Relaxed surfaces of La11B60Al6Ag (Pmm2)

Miller indices refer to the conventional cell with roughly a = 4.2 Å, b = 4.2 Å, c = 50.8 Å. A slab's termination, or an adsorbate's site, needn't be the most stable one. Unless it was free, the lattice is the bulk crystal's, which may come from another functional.

A (100) slab with Al3La11 beyond the crystal's formula (Ag3Al21B180La44), relaxed in r2SCAN:
248
Lattice="4.159 0 0 0 50.7251 0 0 0 28.1207" pbc="T T F"
Al 0 23.614 7.567
Al 2.079 25.319 7.589
Al 0 27.055 7.622
La 2.079 20.701 7.941
La 2.079 29.986 7.976
La 2.079 0 8.124
La 2.079 4.163 8.124
La 2.079 8.335 8.125
La 2.079 12.487 8.123
La 2.079 16.658 8.119
La 2.079 34.055 8.12
La 2.079 38.235 8.122
La 2.079 42.387 8.126
La 2.079 46.56 8.124
B 0 18.746 8.547
B 0 2.082 8.579
B 0 6.247 8.579
B 0 10.414 8.58
B 0 14.572 8.581
B 0 31.969 8.551
B 0 36.15 8.579
B 0 40.309 8.579
B 0 44.476 8.579
B 0 48.641 8.579
Al 2.079 26.926 9.745
B 0 20.029 9.834
Al 0 22.177 9.813
Ag 2.079 23.713 9.84
Al 0 28.551 9.846
B 0 30.699 9.847
B 0 0.835 9.89
B 1.246 2.082 9.889
B 2.913 2.082 9.889
B 0 3.329 9.89
B 0 5.001 9.891
B 1.245 6.248 9.889
B 2.914 6.248 9.889
B 0 7.495 9.891
B 0 9.166 9.891
B 1.246 10.413 9.891
B 2.913 10.413 9.891
B 0 11.662 9.892
B 0 13.332 9.894
B 1.245 14.58 9.889
B 2.914 14.58 9.889
B 0 15.828 9.884
B 0 17.5 9.877
B 1.246 18.756 9.852
B 2.913 18.756 9.852
B 1.246 31.965 9.857
B 2.913 31.965 9.857
B 0 33.221 9.876
B 0 34.895 9.884
B 1.245 36.141 9.887
B 2.914 36.141 9.887
B 0 37.39 9.892
B 0 39.061 9.891
B 1.245 40.31 9.891
B 2.913 40.31 9.891
B 0 41.557 9.891
B 0 43.228 9.891
B 1.245 44.475 9.889
B 2.914 44.475 9.889
B 0 45.722 9.891
B 0 47.393 9.89
B 1.245 48.641 9.889
B 2.914 48.641 9.889
B 0 49.888 9.89
B 0 18.764 11.126
B 0 31.962 11.13
B 0 36.142 11.149
B 0 2.082 11.152
B 0 6.248 11.152
B 0 10.414 11.153
B 0 14.58 11.15
B 0 40.308 11.153
B 0 44.475 11.152
B 0 48.641 11.152
La 2.079 0 11.922
La 2.079 4.163 11.923
La 2.079 8.336 11.922
La 2.079 12.49 11.923
La 2.079 16.697 11.912
La 2.079 20.657 11.922
Al 0 23.667 11.929
Al 2.079 25.367 11.918
La 2.079 30.07 11.927
La 2.079 34.027 11.914
La 2.079 38.236 11.922
La 2.079 42.387 11.923
La 2.079 46.559 11.923
Al 0 27.037 11.957
B 0 2.081 12.815
B 0 6.249 12.815
B 0 10.415 12.815
B 0 14.585 12.815
B 0 18.76 12.805
B 0 31.97 12.806
B 0 36.141 12.815
B 0 40.308 12.815
B 0 44.474 12.815
B 0 48.642 12.815
B 0 0.835 14.06
B 1.246 2.083 14.06
B 2.913 2.083 14.06
B 0 3.329 14.06
B 0 5.001 14.06
B 1.245 6.249 14.06
B 2.914 6.249 14.06
B 0 7.496 14.06
B 0 9.168 14.06
B 1.246 10.416 14.06
B 2.913 10.416 14.06
B 0 11.664 14.06
B 0 13.337 14.06
B 1.245 14.584 14.06
B 2.914 14.584 14.06
B 0 15.832 14.06
B 0 17.503 14.06
B 1.245 18.753 14.06
B 2.914 18.753 14.06
B 0 20.021 14.06
Al 0 22.168 14.06
Ag 2.079 23.728 14.06
Al 2.079 26.964 14.06
Al 0 28.576 14.06
B 0 30.716 14.06
B 1.246 31.977 14.06
B 2.913 31.977 14.06
B 0 33.225 14.06
B 0 34.896 14.06
B 1.245 36.141 14.06
B 2.914 36.141 14.06
B 0 37.388 14.06
B 0 39.061 14.06
B 1.246 40.308 14.06
B 2.913 40.308 14.06
B 0 41.555 14.06
B 0 43.228 14.06
B 1.245 44.475 14.06
B 2.914 44.475 14.06
B 0 45.722 14.06
B 0 47.394 14.06
B 1.246 48.64 14.06
B 2.913 48.64 14.06
B 0 49.888 14.06
B 0 2.081 15.306
B 0 6.249 15.306
B 0 10.415 15.305
B 0 14.585 15.306
B 0 18.76 15.315
B 0 31.97 15.314
B 0 36.141 15.306
B 0 40.308 15.305
B 0 44.474 15.306
B 0 48.642 15.306
La 2.079 0 16.198
La 2.079 4.163 16.198
La 2.079 8.336 16.198
La 2.079 12.49 16.198
La 2.079 16.697 16.209
La 2.079 20.657 16.199
Al 0 23.667 16.192
Al 2.079 25.367 16.203
Al 0 27.037 16.164
La 2.079 30.07 16.194
La 2.079 34.027 16.206
La 2.079 38.236 16.198
La 2.079 42.387 16.198
La 2.079 46.559 16.198
B 0 2.082 16.969
B 0 6.248 16.969
B 0 10.414 16.967
B 0 14.58 16.97
B 0 18.764 16.994
B 0 31.962 16.99
B 0 36.142 16.971
B 0 40.308 16.968
B 0 44.475 16.969
B 0 48.641 16.969
B 0 0.835 18.231
B 1.246 2.082 18.231
B 2.913 2.082 18.231
B 0 3.329 18.23
B 0 5.001 18.23
B 1.245 6.248 18.232
B 2.914 6.248 18.232
B 0 7.495 18.23
B 0 9.166 18.23
B 1.246 10.413 18.229
B 2.913 10.413 18.229
B 0 11.662 18.229
B 0 13.332 18.227
B 1.245 14.58 18.232
B 2.914 14.58 18.232
B 0 15.828 18.236
B 0 17.5 18.244
B 0 33.221 18.244
B 0 34.895 18.237
B 1.245 36.141 18.234
B 2.914 36.141 18.234
B 0 37.39 18.229
B 0 39.061 18.23
B 1.245 40.31 18.23
B 2.913 40.31 18.23
B 0 41.557 18.23
B 0 43.228 18.23
B 1.245 44.475 18.232
B 2.914 44.475 18.232
B 0 45.722 18.23
B 0 47.393 18.23
B 1.245 48.641 18.231
B 2.914 48.641 18.231
B 0 49.888 18.231
B 1.246 18.756 18.269
B 2.913 18.756 18.269
B 0 20.029 18.287
Al 0 22.177 18.308
Ag 2.079 23.713 18.281
Al 0 28.551 18.275
B 0 30.699 18.274
B 1.246 31.965 18.264
B 2.913 31.965 18.264
Al 2.079 26.926 18.375
B 0 2.082 19.541
B 0 6.247 19.541
B 0 10.414 19.541
B 0 14.572 19.54
B 0 36.15 19.542
B 0 40.309 19.541
B 0 44.476 19.541
B 0 48.641 19.541
B 0 18.746 19.573
B 0 31.969 19.57
La 2.079 0 19.996
La 2.079 4.163 19.997
La 2.079 8.335 19.995
La 2.079 12.487 19.998
La 2.079 16.658 20.002
La 2.079 34.055 20
La 2.079 38.235 19.999
La 2.079 42.387 19.995
La 2.079 46.56 19.997
La 2.079 29.986 20.145
La 2.079 20.701 20.18
Al 2.079 25.319 20.532
Al 0 27.055 20.499
Al 0 23.614 20.554

A (100) slab with AgAl5B60La22 beyond the crystal's formula (Ag3Al17B180La44), relaxed in r2SCAN:
244
Lattice="4.159 0 0 0 50.7251 0 0 0 28.1207" pbc="T T F"
La 2.079 20.363 7.941
La 2.079 30.234 8.001
La 2.079 4.113 8.121
La 2.079 8.259 8.123
La 2.079 12.387 8.124
La 2.079 16.511 8.128
La 2.079 34.149 8.131
La 2.079 38.286 8.122
La 2.079 42.414 8.123
La 2.079 46.558 8.121
La 2.079 50.699 8.121
B 0 2.044 8.578
B 0 6.186 8.579
B 0 10.331 8.582
B 0 14.46 8.592
B 0 18.581 8.56
B 0 32.08 8.564
B 0 36.214 8.588
B 0 40.343 8.581
B 0 44.486 8.579
B 0 48.627 8.578
Al 0 22.062 9.553
Al 0 28.644 9.649
Al 2.079 27.107 9.721
B 0 19.9 9.827
Al 0 25.297 9.821
B 0 30.782 9.848
B 0 0.804 9.889
B 1.246 2.044 9.89
B 2.913 2.044 9.89
B 0 3.285 9.889
B 0 4.945 9.889
B 1.246 6.186 9.89
B 2.913 6.186 9.89
B 0 7.426 9.889
B 0 9.086 9.892
B 1.246 10.326 9.894
B 2.913 10.326 9.894
B 0 11.566 9.895
B 0 13.225 9.903
B 1.245 14.465 9.901
B 2.914 14.465 9.901
B 0 15.704 9.897
B 0 17.362 9.9
B 1.244 18.615 9.871
B 2.915 18.615 9.871
Ag 2.079 23.47 9.95
B 1.245 32.065 9.875
B 2.914 32.065 9.875
B 0 33.311 9.897
B 0 34.97 9.895
B 1.245 36.207 9.898
B 2.914 36.207 9.898
B 0 37.447 9.899
B 0 39.106 9.893
B 1.246 40.346 9.894
B 2.913 40.346 9.894
B 0 41.586 9.891
B 0 43.246 9.89
B 1.246 44.486 9.89
B 2.913 44.486 9.89
B 0 45.726 9.89
B 0 47.387 9.889
B 1.246 48.627 9.89
B 2.913 48.627 9.89
B 0 49.868 9.889
B 0 18.641 11.136
B 0 32.039 11.14
B 0 2.044 11.152
B 0 6.186 11.152
B 0 10.327 11.155
B 0 14.465 11.158
B 0 36.207 11.156
B 0 40.345 11.154
B 0 44.486 11.152
B 0 48.628 11.152
La 2.079 4.114 11.923
La 2.079 8.264 11.924
La 2.079 12.392 11.928
La 2.079 16.599 11.915
La 2.079 20.55 11.876
Al 0 23.461 11.886
Al 2.079 25.342 11.887
Al 0 27.18 11.853
La 2.079 30.139 11.886
La 2.079 34.083 11.917
La 2.079 38.279 11.928
La 2.079 42.407 11.924
La 2.079 46.556 11.922
La 2.079 50.699 11.922
B 0 2.044 12.815
B 0 6.189 12.815
B 0 10.333 12.816
B 0 14.488 12.818
B 0 18.662 12.809
B 0 32.013 12.81
B 0 36.184 12.817
B 0 40.338 12.816
B 0 44.483 12.815
B 0 48.627 12.815
B 0 0.804 14.06
B 1.246 2.045 14.06
B 2.913 2.045 14.06
B 0 3.286 14.06
B 0 4.948 14.06
B 1.245 6.189 14.06
B 2.914 6.189 14.06
B 0 7.431 14.06
B 0 9.093 14.06
B 1.246 10.336 14.06
B 2.913 10.336 14.06
B 0 11.58 14.06
B 0 13.247 14.06
B 1.245 14.491 14.06
B 2.914 14.491 14.06
B 0 15.738 14.06
B 0 17.412 14.06
B 1.245 18.664 14.06
B 2.914 18.664 14.06
B 0 19.93 14.06
Al 0 22.08 14.06
Ag 2.079 23.706 14.06
Al 2.079 26.936 14.06
Al 0 28.585 14.06
B 0 30.745 14.06
B 1.246 32.009 14.06
B 2.913 32.009 14.06
B 0 33.26 14.06
B 0 34.933 14.06
B 1.245 36.18 14.06
B 2.914 36.18 14.06
B 0 37.424 14.06
B 0 39.091 14.06
B 1.246 40.335 14.06
B 2.913 40.335 14.06
B 0 41.578 14.06
B 0 43.241 14.06
B 1.245 44.482 14.06
B 2.914 44.482 14.06
B 0 45.723 14.06
B 0 47.385 14.06
B 1.246 48.626 14.06
B 2.913 48.626 14.06
B 0 49.868 14.06
B 0 2.044 15.306
B 0 6.189 15.306
B 0 10.333 15.305
B 0 14.488 15.303
B 0 18.662 15.312
B 0 32.013 15.311
B 0 36.184 15.303
B 0 40.338 15.305
B 0 44.483 15.306
B 0 48.627 15.306
La 2.079 4.114 16.198
La 2.079 8.264 16.196
La 2.079 12.392 16.193
La 2.079 16.599 16.206
La 2.079 20.55 16.244
Al 0 23.461 16.235
Al 2.079 25.342 16.234
La 2.079 30.139 16.234
La 2.079 34.083 16.204
La 2.079 38.279 16.193
La 2.079 42.407 16.197
La 2.079 46.556 16.198
La 2.079 50.699 16.199
Al 0 27.18 16.268
B 0 2.044 16.969
B 0 6.186 16.969
B 0 10.327 16.966
B 0 14.465 16.962
B 0 18.641 16.985
B 0 32.039 16.981
B 0 36.207 16.964
B 0 40.345 16.966
B 0 44.486 16.968
B 0 48.628 16.969
B 0 0.804 18.232
B 1.246 2.044 18.23
B 2.913 2.044 18.23
B 0 3.285 18.232
B 0 4.945 18.231
B 1.246 6.186 18.231
B 2.913 6.186 18.231
B 0 7.426 18.231
B 0 9.086 18.229
B 1.246 10.326 18.227
B 2.913 10.326 18.227
B 0 11.566 18.226
B 0 13.225 18.218
B 1.245 14.465 18.22
B 2.914 14.465 18.22
B 0 15.704 18.224
B 0 17.362 18.221
B 1.244 18.615 18.249
B 2.915 18.615 18.249
Ag 2.079 23.47 18.171
B 1.245 32.065 18.246
B 2.914 32.065 18.246
B 0 33.311 18.223
B 0 34.97 18.226
B 1.245 36.207 18.223
B 2.914 36.207 18.223
B 0 37.447 18.222
B 0 39.106 18.228
B 1.246 40.346 18.227
B 2.913 40.346 18.227
B 0 41.586 18.229
B 0 43.246 18.231
B 1.246 44.486 18.231
B 2.913 44.486 18.231
B 0 45.726 18.231
B 0 47.387 18.232
B 1.246 48.627 18.231
B 2.913 48.627 18.231
B 0 49.868 18.232
B 0 19.9 18.294
Al 0 25.297 18.299
B 0 30.782 18.273
Al 2.079 27.107 18.4
Al 0 28.644 18.471
Al 0 22.062 18.568
B 0 2.044 19.542
B 0 6.186 19.542
B 0 10.331 19.539
B 0 14.46 19.529
B 0 36.214 19.533
B 0 40.343 19.54
B 0 44.486 19.542
B 0 48.627 19.542
B 0 18.581 19.56
B 0 32.08 19.556
La 2.079 4.113 20
La 2.079 8.259 19.998
La 2.079 12.387 19.997
La 2.079 16.511 19.992
La 2.079 34.149 19.989
La 2.079 38.286 19.999
La 2.079 42.414 19.998
La 2.079 46.558 20
La 2.079 50.699 20
La 2.079 30.234 20.12
La 2.079 20.363 20.179

A (100) slab with Ag2Al3La11 beyond the crystal's formula (Ag5Al21B180La44), relaxed in r2SCAN:
250
Lattice="4.159 0 0 0 50.7251 0 0 0 32.2809" pbc="T T F"
Ag 2.079 23.342 8.148
Al 0 23.663 9.676
Al 2.079 25.5 9.654
Al 0 27.173 9.692
La 2.079 20.602 9.994
La 2.079 30.019 10.066
La 2.079 -0.002 10.204
La 2.079 4.156 10.204
La 2.079 8.323 10.205
La 2.079 12.47 10.204
La 2.079 16.628 10.203
La 2.079 34.071 10.204
La 2.079 38.247 10.202
La 2.079 42.396 10.205
La 2.079 46.563 10.203
B 0 18.71 10.632
B 0 31.988 10.638
B 0 2.077 10.659
B 0 6.238 10.659
B 0 10.4 10.661
B 0 14.553 10.665
B 0 36.165 10.66
B 0 40.32 10.66
B 0 44.481 10.659
B 0 48.642 10.659
B 1.245 18.729 11.939
B 2.914 18.729 11.939
B 0 20.005 11.909
Al 0 22.156 11.862
Ag 2.079 23.734 11.851
Al 2.079 26.968 11.868
B 0 30.721 11.939
B 1.246 31.989 11.944
B 2.913 31.989 11.944
B 0 0.832 11.97
B 1.246 2.078 11.97
B 2.913 2.078 11.97
B 0 3.324 11.97
B 0 4.993 11.971
B 1.245 6.238 11.969
B 2.914 6.238 11.969
B 0 7.484 11.971
B 0 9.153 11.971
B 1.246 10.399 11.972
B 2.913 10.399 11.972
B 0 11.645 11.973
B 0 13.313 11.977
B 1.245 14.559 11.973
B 2.914 14.559 11.973
B 0 15.805 11.969
B 0 17.474 11.967
Al 0 28.582 11.95
B 0 33.242 11.961
B 0 34.912 11.965
B 1.245 36.157 11.968
B 2.914 36.157 11.968
B 0 37.404 11.972
B 0 39.073 11.971
B 1.246 40.32 11.971
B 2.913 40.32 11.971
B 0 41.566 11.971
B 0 43.235 11.971
B 1.245 44.481 11.969
B 2.914 44.481 11.969
B 0 45.727 11.971
B 0 47.396 11.97
B 1.245 48.641 11.969
B 2.913 48.641 11.969
B 0 49.888 11.97
B 0 2.077 13.232
B 0 6.239 13.232
B 0 10.399 13.234
B 0 14.559 13.234
B 0 18.745 13.211
B 0 31.984 13.216
B 0 36.159 13.23
B 0 40.319 13.233
B 0 44.481 13.232
B 0 48.642 13.232
La 2.079 -0.002 14.003
La 2.079 4.156 14.003
La 2.079 8.325 14.003
La 2.079 12.474 14.005
La 2.079 16.684 13.993
La 2.079 20.65 13.981
Al 0 23.649 13.992
Al 2.079 25.351 13.993
Al 0 27.022 14.042
La 2.079 30.1 14.013
La 2.079 34.045 13.997
La 2.079 38.249 14.003
La 2.079 42.396 14.004
La 2.079 46.562 14.003
B 0 2.077 14.895
B 0 6.24 14.895
B 0 10.402 14.896
B 0 14.571 14.896
B 0 18.75 14.887
B 0 31.987 14.889
B 0 36.155 14.895
B 0 40.319 14.895
B 0 44.48 14.895
B 0 48.643 14.895
B 0 0.832 16.14
B 1.246 2.079 16.14
B 2.913 2.079 16.14
B 0 3.324 16.14
B 0 4.994 16.14
B 1.245 6.24 16.14
B 2.914 6.24 16.14
B 0 7.486 16.14
B 0 9.157 16.14
B 1.246 10.404 16.14
B 2.913 10.404 16.14
B 0 11.651 16.14
B 0 13.324 16.14
B 1.245 14.572 16.14
B 2.914 14.572 16.14
B 0 15.82 16.14
B 0 17.493 16.14
B 1.245 18.744 16.14
B 2.914 18.744 16.14
B 0 20.011 16.14
Al 0 22.159 16.14
Ag 2.079 23.709 16.14
Al 2.079 26.956 16.14
Al 0 28.58 16.14
B 0 30.728 16.14
B 1.246 31.992 16.14
B 2.913 31.992 16.14
B 0 33.24 16.14
B 0 34.909 16.14
B 1.245 36.155 16.14
B 2.914 36.155 16.14
B 0 37.401 16.14
B 0 39.072 16.14
B 1.246 40.319 16.14
B 2.913 40.319 16.14
B 0 41.565 16.14
B 0 43.235 16.14
B 1.245 44.481 16.14
B 2.914 44.481 16.14
B 0 45.727 16.14
B 0 47.396 16.14
B 1.246 48.641 16.14
B 2.913 48.641 16.14
B 0 49.888 16.14
B 0 2.077 17.386
B 0 6.24 17.386
B 0 10.402 17.385
B 0 14.571 17.384
B 0 18.75 17.393
B 0 31.987 17.392
B 0 36.155 17.386
B 0 40.319 17.386
B 0 44.48 17.386
B 0 48.643 17.386
Al 0 27.022 18.239
La 2.079 -0.002 18.278
La 2.079 4.156 18.278
La 2.079 8.325 18.278
La 2.079 12.474 18.276
La 2.079 16.684 18.288
La 2.079 20.65 18.299
Al 0 23.649 18.289
Al 2.079 25.351 18.288
La 2.079 30.1 18.268
La 2.079 34.045 18.284
La 2.079 38.249 18.278
La 2.079 42.396 18.277
La 2.079 46.562 18.278
B 0 2.077 19.049
B 0 6.239 19.049
B 0 10.399 19.047
B 0 14.559 19.047
B 0 40.319 19.048
B 0 44.481 19.049
B 0 48.642 19.049
B 0 18.745 19.07
B 0 31.984 19.065
B 0 36.159 19.05
B 0 0.832 20.311
B 1.246 2.078 20.311
B 2.913 2.078 20.311
B 0 3.324 20.311
B 0 4.993 20.31
B 1.245 6.238 20.312
B 2.914 6.238 20.312
B 0 7.484 20.31
B 0 9.153 20.31
B 1.246 10.399 20.309
B 2.913 10.399 20.309
B 0 11.645 20.308
B 0 13.313 20.304
B 1.245 14.559 20.308
B 2.914 14.559 20.308
B 0 15.805 20.311
B 0 17.474 20.314
B 1.245 18.729 20.342
B 2.914 18.729 20.342
Al 0 28.582 20.331
B 0 30.721 20.342
B 1.246 31.989 20.337
B 2.913 31.989 20.337
B 0 33.242 20.32
B 0 34.912 20.316
B 1.245 36.157 20.313
B 2.914 36.157 20.313
B 0 37.404 20.309
B 0 39.073 20.31
B 1.246 40.32 20.31
B 2.913 40.32 20.31
B 0 41.566 20.31
B 0 43.235 20.31
B 1.245 44.481 20.312
B 2.914 44.481 20.312
B 0 45.727 20.31
B 0 47.396 20.311
B 1.245 48.641 20.311
B 2.913 48.641 20.311
B 0 49.888 20.311
B 0 20.005 20.371
Al 0 22.156 20.419
Ag 2.079 23.734 20.43
Al 2.079 26.968 20.413
B 0 2.077 21.622
B 0 6.238 21.621
B 0 10.4 21.62
B 0 14.553 21.616
B 0 18.71 21.649
B 0 31.988 21.643
B 0 36.165 21.621
B 0 40.32 21.621
B 0 44.481 21.622
B 0 48.642 21.622
La 2.079 -0.002 22.077
La 2.079 4.156 22.077
La 2.079 8.323 22.076
La 2.079 12.47 22.077
La 2.079 16.628 22.078
La 2.079 34.071 22.077
La 2.079 38.247 22.079
La 2.079 42.396 22.076
La 2.079 46.563 22.078
La 2.079 30.019 22.215
La 2.079 20.602 22.287
Al 0 23.663 22.605
Al 2.079 25.5 22.627
Al 0 27.173 22.589
Ag 2.079 23.342 24.133

A (100) slab with Ag2Al9La11 beyond the crystal's formula (Ag5Al27B180La44), relaxed in r2SCAN:
256
Lattice="4.159 0 0 0 50.7251 0 0 0 36.4411" pbc="T T F"
Al 0 22.118 9.659
Al 0 25.307 9.846
Al 2.079 27.181 9.87
Ag 2.079 23.603 9.995
Al 0 27.346 11.679
La 2.079 20.57 11.961
Al 0 23.508 11.978
Al 2.079 25.385 11.987
La 2.079 30.042 12.086
La 2.079 4.106 12.282
La 2.079 8.263 12.283
La 2.079 12.403 12.283
La 2.079 16.554 12.272
La 2.079 34.08 12.277
La 2.079 38.238 12.282
La 2.079 42.376 12.284
La 2.079 46.532 12.282
La 2.079 50.682 12.282
B 0 2.032 12.738
B 0 6.184 12.739
B 0 10.334 12.74
B 0 14.478 12.744
B 0 18.607 12.712
B 0 32.015 12.713
B 0 36.16 12.742
B 0 40.303 12.74
B 0 44.455 12.739
B 0 48.606 12.739
B 0 0.789 14.05
B 1.246 2.033 14.05
B 2.913 2.033 14.05
B 0 3.276 14.05
B 1.245 6.183 14.049
B 2.914 6.183 14.049
B 0 17.389 14.048
B 1.245 18.641 14.009
B 2.914 18.641 14.009
B 0 19.897 13.985
Al 0 22.015 14.033
Ag 2.079 23.587 14.006
Al 2.079 27.059 14.031
Al 0 28.613 14.008
B 0 30.74 14
B 1.245 31.997 14.018
B 2.914 31.997 14.018
B 0 33.248 14.045
B 0 34.912 14.048
B 1.245 44.454 14.049
B 2.914 44.454 14.049
B 0 47.362 14.05
B 1.246 48.606 14.05
B 2.913 48.606 14.05
B 0 49.849 14.05
B 0 4.94 14.05
B 0 7.426 14.05
B 0 9.091 14.051
B 1.246 10.335 14.052
B 2.913 10.335 14.052
B 0 11.577 14.052
B 0 13.241 14.056
B 1.245 14.483 14.053
B 2.914 14.483 14.053
B 0 15.726 14.051
B 1.245 36.154 14.051
B 2.914 36.154 14.051
B 0 37.397 14.055
B 0 39.061 14.051
B 1.246 40.304 14.052
B 2.913 40.304 14.052
B 0 41.547 14.051
B 0 43.212 14.05
B 0 45.698 14.05
B 0 2.032 15.312
B 0 6.184 15.312
B 0 10.334 15.314
B 0 14.485 15.314
B 0 18.657 15.285
B 0 31.986 15.291
B 0 36.153 15.313
B 0 40.303 15.314
B 0 44.455 15.312
B 0 48.606 15.312
La 2.079 4.107 16.084
La 2.079 8.265 16.083
La 2.079 12.406 16.086
La 2.079 16.587 16.087
La 2.079 20.545 16.088
Al 0 23.603 16.081
Al 2.079 25.324 16.062
Al 0 27.03 16.097
La 2.079 30.093 16.076
La 2.079 34.043 16.083
La 2.079 38.235 16.086
La 2.079 42.372 16.084
La 2.079 46.531 16.083
La 2.079 50.682 16.082
B 0 2.032 16.975
B 0 6.186 16.975
B 0 10.338 16.976
B 0 14.495 16.976
B 0 18.67 16.966
B 0 31.974 16.968
B 0 36.143 16.976
B 0 40.3 16.975
B 0 44.453 16.975
B 0 48.606 16.975
B 0 0.789 18.221
B 1.246 2.033 18.221
B 2.913 2.033 18.221
B 0 3.276 18.221
B 0 4.942 18.221
B 1.245 6.185 18.221
B 2.913 6.185 18.221
B 0 7.429 18.221
B 0 9.095 18.221
B 1.246 10.339 18.221
B 2.913 10.339 18.221
B 0 11.584 18.221
B 0 13.253 18.221
B 1.245 14.497 18.221
B 2.914 14.497 18.221
B 0 15.745 18.221
B 0 17.415 18.221
B 1.246 18.665 18.221
B 2.913 18.665 18.221
B 0 19.938 18.221
Al 0 22.099 18.221
Ag 2.079 23.668 18.221
Al 2.079 26.92 18.221
Al 0 28.559 18.221
B 0 30.712 18.221
B 1.245 31.977 18.221
B 2.914 31.977 18.221
B 0 33.226 18.221
B 0 34.896 18.221
B 1.245 36.141 18.221
B 2.914 36.141 18.221
B 0 37.386 18.221
B 0 39.054 18.221
B 1.246 40.299 18.221
B 2.913 40.299 18.221
B 0 41.543 18.221
B 0 43.209 18.221
B 1.245 44.453 18.221
B 2.913 44.453 18.221
B 0 45.696 18.221
B 0 47.362 18.221
B 1.246 48.605 18.221
B 2.913 48.605 18.221
B 0 49.849 18.221
B 0 2.032 19.466
B 0 6.186 19.466
B 0 10.338 19.466
B 0 14.495 19.465
B 0 18.67 19.475
B 0 31.974 19.474
B 0 36.143 19.465
B 0 40.3 19.466
B 0 44.453 19.466
B 0 48.606 19.466
Al 0 27.03 20.344
La 2.079 4.107 20.357
La 2.079 8.265 20.358
La 2.079 12.406 20.355
La 2.079 16.587 20.354
La 2.079 20.545 20.353
Al 0 23.603 20.36
Al 2.079 25.324 20.379
La 2.079 30.093 20.365
La 2.079 34.043 20.358
La 2.079 38.235 20.355
La 2.079 42.372 20.357
La 2.079 46.531 20.358
La 2.079 50.682 20.359
B 0 2.032 21.129
B 0 6.184 21.129
B 0 10.334 21.127
B 0 14.485 21.128
B 0 31.986 21.15
B 0 36.153 21.129
B 0 40.303 21.127
B 0 44.455 21.129
B 0 48.606 21.129
B 0 18.657 21.156
B 0 0.789 22.392
B 1.246 2.033 22.392
B 2.913 2.033 22.392
B 0 3.276 22.392
B 0 4.94 22.391
B 1.245 6.183 22.392
B 2.914 6.183 22.392
B 0 7.426 22.391
B 0 9.091 22.39
B 1.246 10.335 22.389
B 2.913 10.335 22.389
B 0 11.577 22.389
B 0 13.241 22.385
B 1.245 14.483 22.388
B 2.914 14.483 22.388
B 0 15.726 22.39
B 0 17.389 22.394
B 1.245 18.641 22.432
B 2.914 18.641 22.432
Al 0 22.015 22.409
Ag 2.079 23.587 22.436
Al 2.079 27.059 22.41
Al 0 28.613 22.433
B 0 30.74 22.441
B 1.245 31.997 22.423
B 2.914 31.997 22.423
B 0 33.248 22.396
B 0 34.912 22.393
B 1.245 36.154 22.39
B 2.914 36.154 22.39
B 0 37.397 22.386
B 0 39.061 22.39
B 1.246 40.304 22.389
B 2.913 40.304 22.389
B 0 41.547 22.39
B 0 43.212 22.391
B 1.245 44.454 22.392
B 2.914 44.454 22.392
B 0 45.698 22.391
B 0 47.362 22.391
B 1.246 48.606 22.391
B 2.913 48.606 22.391
B 0 49.849 22.392
B 0 19.897 22.456
B 0 2.032 23.703
B 0 6.184 23.702
B 0 10.334 23.701
B 0 14.478 23.698
B 0 18.607 23.729
B 0 32.015 23.728
B 0 36.16 23.699
B 0 40.303 23.702
B 0 44.455 23.702
B 0 48.606 23.702
La 2.079 4.106 24.159
La 2.079 8.263 24.158
La 2.079 12.403 24.159
La 2.079 16.554 24.169
La 2.079 34.08 24.164
La 2.079 38.238 24.16
La 2.079 42.376 24.158
La 2.079 46.532 24.16
La 2.079 50.682 24.159
La 2.079 30.042 24.356
La 2.079 20.57 24.481
Al 0 23.508 24.463
Al 2.079 25.385 24.454
Al 0 27.346 24.762
Ag 2.079 23.603 26.446
Al 0 25.307 26.595
Al 2.079 27.181 26.571
Al 0 22.118 26.782
